Relaxed crystal structures

CaTiO3 (Pnma), no spin, relaxed in r2SCAN:
{"group": "Pnma", "cell": {"a": 5.451, "b": 7.624, "c": 5.362}, "sites": [["Ca", "4c", 0.042, 0.25, 0.4913], ["Ti", "4a", 0, 0, 0], ["O", "4c", 0.481, 0.25, 0.5768], ["O", "8d", 0.21, 0.5403, 0.7094]]}

Ca2Co3O8 (C2/m), relaxed in PBEsol:
{"group": "C2/m", "cell": {"a": 10.785, "b": 5.733, "c": 4.875, "beta": 109.54}, "sites": [["Ca", "4i", 0.2731, 0, 0.8288], ["Co", "2a", 0, 0, 0], ["Co", "4h", 0, 0.2571, 0.5], ["O", "4i", 0.095, 0, 0.403], ["O", "4i", 0.3997, 0, 0.5394], ["O", "8j", 0.098, 0.2223, 0.8906]]}
